Relaxed structures from a DFT study of these cases:
- P in place of one Si atom in the top plane of the Si-terminated TaSi2(10-12) surface
- P in place of one Si atom 0.4 Å below the Si-terminated TaSi2(10-12) surface
- P in place of one Si atom 1.9 Å below the Si-terminated TaSi2(10-12) surface
- P in place of one Si atom 4.2 Å below the Si-terminated TaSi2(10-12) surface

They can include metastable forms, forms that only their symmetry keeps from distorting, and reference structures, such as a clean host or a free molecule. Many lattices were held, and may come from another functional. Learned potentials proposed many of the starting structures, and made any amorphous part.

A slab (1 P, 51 Si and 24 Ta atoms), relaxed in rev-vdW-DF2 with the first 24 atoms held:
76
Lattice="9.6002 0 0 0 10.607 0 0 0 23.9" pbc="T T F"
Si 1.147 6.573 5.538
Si 5.947 6.573 5.538
Si 3.547 10.157 5.5
Si 8.347 10.157 5.5
Si 2.4 2.47 5.988
Si 7.2 2.47 5.988
Si 3.654 5.536 6.361
Si 8.454 5.536 6.361
Ta 1.2 9.047 6.38
Ta 6 9.047 6.38
Ta 0 1.433 6.81
Ta 4.8 1.433 6.81
Ta 1.2 4.425 7.24
Ta 6 4.425 7.24
Si 3.654 7.937 7.259
Si 8.454 7.937 7.259
Si 2.4 0.395 7.632
Si 7.2 0.395 7.632
Si 3.547 3.315 8.12
Si 8.347 3.315 8.12
Si 1.147 6.899 8.082
Si 5.947 6.899 8.082
Si 0 9.819 8.569
Si 4.8 9.819 8.569
Si 1.252 2.265 8.933
Si 6.052 2.263 8.932
Ta 3.591 5.784 8.978
Ta 8.389 5.784 8.979
Ta 2.388 8.771 9.411
Ta 7.189 8.769 9.413
Ta 3.59 1.16 9.833
Ta 8.391 1.16 9.832
Si 1.244 4.669 9.827
Si 6.045 4.668 9.828
Si 4.789 7.751 10.215
Si 9.588 7.753 10.214
Si 1.13 0.057 10.724
Si 5.931 0.052 10.726
Si 3.555 3.646 10.69
Si 8.349 3.645 10.701
Si 2.376 6.574 11.146
Si 7.182 6.569 11.149
Ta 1.204 2.542 11.565
Ta 6.002 2.537 11.558
Si 3.647 9.637 11.553
Si 8.446 9.634 11.558
Ta 0.002 5.56 11.973
Ta 4.806 5.563 11.97
Si 3.662 1.437 12.441
Si 8.453 1.429 12.431
Ta 1.176 8.526 12.403
Ta 5.974 8.511 12.411
Si 2.399 4.533 12.751
Si 7.176 4.511 12.797
Si 3.524 7.408 13.273
Si 8.321 7.404 13.28
Si 5.963 0.345 13.363
Si 1.172 0.353 13.364
Si 4.791 3.271 13.813
Si 9.581 3.255 13.796
Ta 3.567 9.864 14.131
Ta 8.372 9.861 14.138
Si 1.185 6.419 14.263
Si 5.995 6.422 14.294
Ta 2.373 2.328 14.506
Ta 7.184 2.3 14.494
Ta 3.567 5.235 14.918
Ta 8.433 5.238 14.918
Si 1.218 8.894 15.053
Si 6.001 8.896 15.066
Si 0.047 1.241 15.356
Si 4.842 1.255 15.351
P 1.217 4.353 15.649
Si 5.976 4.359 15.706
Si 3.904 7.672 15.679
Si 8.74 7.662 15.681

A slab (1 P, 51 Si and 24 Ta atoms), relaxed in rev-vdW-DF2 with the first 24 atoms held:
76
Lattice="9.6002 0 0 0 10.607 0 0 0 23.9" pbc="T T F"
Si 1.147 6.573 5.538
Si 5.947 6.573 5.538
Si 3.547 10.157 5.5
Si 8.347 10.157 5.5
Si 2.4 2.47 5.988
Si 7.2 2.47 5.988
Si 3.654 5.536 6.361
Si 8.454 5.536 6.361
Ta 1.2 9.047 6.38
Ta 6 9.047 6.38
Ta 0 1.433 6.81
Ta 4.8 1.433 6.81
Ta 1.2 4.425 7.24
Ta 6 4.425 7.24
Si 3.654 7.937 7.259
Si 8.454 7.937 7.259
Si 2.4 0.395 7.632
Si 7.2 0.395 7.632
Si 3.547 3.315 8.12
Si 8.347 3.315 8.12
Si 1.147 6.899 8.082
Si 5.947 6.899 8.082
Si 0 9.819 8.569
Si 4.8 9.819 8.569
Si 1.251 2.265 8.935
Si 6.054 2.267 8.933
Ta 3.587 5.785 8.977
Ta 8.39 5.786 8.98
Ta 2.39 8.768 9.411
Ta 7.188 8.77 9.411
Ta 3.591 1.162 9.831
Ta 8.393 1.161 9.826
Si 1.244 4.672 9.83
Si 6.045 4.672 9.829
Si 4.788 7.751 10.215
Si 9.589 7.75 10.216
Si 1.134 0.052 10.716
Si 5.928 0.054 10.723
Si 3.551 3.651 10.697
Si 8.354 3.653 10.7
Si 2.384 6.567 11.153
Si 7.18 6.571 11.153
Ta 1.209 2.533 11.57
Ta 6.001 2.542 11.557
Si 3.643 9.638 11.553
Si 8.443 9.637 11.551
Ta 0.006 5.576 11.969
Ta 4.806 5.564 11.973
Si 3.669 1.435 12.439
Si 8.45 1.436 12.405
Ta 1.172 8.523 12.408
Ta 5.973 8.519 12.406
Si 2.382 4.518 12.789
Si 7.182 4.517 12.79
Si 3.527 7.411 13.278
Si 8.322 7.42 13.279
Si 1.159 0.359 13.354
Si 5.972 0.354 13.356
Si 4.793 3.269 13.816
Si 9.598 3.272 13.821
Ta 3.564 9.874 14.129
Ta 8.391 9.89 14.137
Si 1.185 6.416 14.301
Si 5.984 6.428 14.307
Ta 2.374 2.292 14.496
Ta 7.215 2.297 14.493
Ta 3.602 5.251 14.919
Ta 8.399 5.254 14.92
Si 1.236 8.825 15.056
Si 6.009 8.913 15.053
P 9.596 1.258 15.304
Si 4.864 1.259 15.354
Si 5.982 4.343 15.706
Si 1.18 4.377 15.714
Si 3.905 7.68 15.684
Si 8.687 7.69 15.681

A slab (1 P, 51 Si and 24 Ta atoms), relaxed in rev-vdW-DF2 with the first 24 atoms held:
76
Lattice="9.6002 0 0 0 10.607 0 0 0 23.9" pbc="T T F"
Si 1.147 6.573 5.538
Si 5.947 6.573 5.538
Si 3.547 10.157 5.5
Si 8.347 10.157 5.5
Si 2.4 2.47 5.988
Si 7.2 2.47 5.988
Si 3.654 5.536 6.361
Si 8.454 5.536 6.361
Ta 1.2 9.047 6.38
Ta 6 9.047 6.38
Ta 0 1.433 6.81
Ta 4.8 1.433 6.81
Ta 1.2 4.425 7.24
Ta 6 4.425 7.24
Si 3.654 7.937 7.259
Si 8.454 7.937 7.259
Si 2.4 0.395 7.632
Si 7.2 0.395 7.632
Si 3.547 3.315 8.12
Si 8.347 3.315 8.12
Si 1.147 6.899 8.082
Si 5.947 6.899 8.082
Si 0 9.819 8.569
Si 4.8 9.819 8.569
Si 1.251 2.266 8.945
Si 6.051 2.263 8.931
Ta 3.589 5.784 8.978
Ta 8.391 5.785 8.977
Ta 2.388 8.774 9.41
Ta 7.188 8.771 9.409
Ta 3.593 1.16 9.831
Ta 8.39 1.159 9.829
Si 1.246 4.672 9.826
Si 6.041 4.669 9.826
Si 4.787 7.754 10.213
Si 9.592 7.752 10.212
Si 5.93 0.05 10.724
Si 1.137 0.065 10.722
Si 3.551 3.644 10.697
Si 8.351 3.648 10.697
Si 2.38 6.574 11.146
Si 7.18 6.572 11.143
Ta 6.008 2.531 11.554
Ta 1.186 2.557 11.601
Si 3.645 9.635 11.557
Si 8.443 9.624 11.55
Ta 0.004 5.566 11.959
Ta 4.802 5.567 11.967
Si 3.668 1.43 12.435
Si 8.451 1.402 12.419
Ta 1.171 8.514 12.408
Ta 5.971 8.512 12.407
Si 2.402 4.539 12.777
Si 7.162 4.522 12.761
Si 1.166 0.336 13.35
Si 3.52 7.413 13.279
Si 8.321 7.407 13.268
Si 5.963 0.351 13.363
Si 4.796 3.26 13.818
P 0.004 3.223 13.888
Ta 3.572 9.872 14.136
Ta 8.374 9.865 14.129
Si 1.192 6.423 14.292
Si 5.988 6.421 14.297
Ta 2.369 2.304 14.473
Ta 7.213 2.309 14.477
Ta 3.606 5.25 14.923
Ta 8.422 5.209 14.872
Si 1.199 8.903 15.066
Si 6.011 8.903 15.057
Si 0.091 1.21 15.382
Si 4.868 1.262 15.357
Si 5.994 4.348 15.701
Si 1.197 4.373 15.728
Si 8.726 7.644 15.665
Si 3.911 7.676 15.682

A slab (1 P, 51 Si and 24 Ta atoms), relaxed in rev-vdW-DF2 with the first 24 atoms held:
76
Lattice="9.6002 0 0 0 10.607 0 0 0 23.9" pbc="T T F"
Si 1.147 6.573 5.538
Si 5.947 6.573 5.538
Si 3.547 10.157 5.5
Si 8.347 10.157 5.5
Si 2.4 2.47 5.988
Si 7.2 2.47 5.988
Si 3.654 5.536 6.361
Si 8.454 5.536 6.361
Ta 1.2 9.047 6.38
Ta 6 9.047 6.38
Ta 0 1.433 6.81
Ta 4.8 1.433 6.81
Ta 1.2 4.425 7.24
Ta 6 4.425 7.24
Si 3.654 7.937 7.259
Si 8.454 7.937 7.259
Si 2.4 0.395 7.632
Si 7.2 0.395 7.632
Si 3.547 3.315 8.12
Si 8.347 3.315 8.12
Si 1.147 6.899 8.082
Si 5.947 6.899 8.082
Si 0 9.819 8.569
Si 4.8 9.819 8.569
Si 1.25 2.268 8.928
Si 6.055 2.264 8.93
Ta 3.588 5.786 8.98
Ta 8.383 5.783 8.978
Ta 2.387 8.766 9.417
Ta 7.202 8.779 9.451
Ta 8.389 1.138 9.845
Ta 3.591 1.162 9.83
Si 1.244 4.671 9.826
Si 6.035 4.668 9.827
Si 0.006 7.72 10.197
Si 4.785 7.749 10.216
Si 1.16 0.069 10.708
Si 5.896 0.067 10.717
Si 3.547 3.649 10.696
Si 8.346 3.647 10.689
Si 7.175 6.549 11.157
Si 2.381 6.57 11.162
P 8.465 9.649 11.531
Ta 1.194 2.539 11.55
Ta 6.001 2.541 11.556
Si 3.641 9.631 11.558
Ta -0.001 5.563 11.966
Ta 4.797 5.566 11.972
Si 3.659 1.435 12.434
Si 8.465 1.474 12.442
Ta 1.139 8.529 12.395
Ta 5.99 8.524 12.389
Si 2.375 4.513 12.793
Si 7.176 4.511 12.796
Si 1.168 0.361 13.348
Si 3.514 7.414 13.28
Si 8.305 7.37 13.296
Si 5.943 0.362 13.356
Si 4.79 3.276 13.81
Si 9.596 3.284 13.816
Ta 8.367 9.856 14.045
Ta 3.567 9.87 14.131
Si 1.177 6.426 14.3
Si 5.973 6.426 14.306
Ta 2.385 2.301 14.496
Ta 7.188 2.297 14.499
Ta 3.593 5.256 14.923
Ta 8.392 5.254 14.929
Si 1.186 8.912 15.043
Si 6.01 8.898 15.035
Si 0.042 1.25 15.339
Si 4.845 1.269 15.356
Si 5.967 4.349 15.713
Si 1.169 4.354 15.715
Si 3.888 7.683 15.682
Si 8.711 7.692 15.686
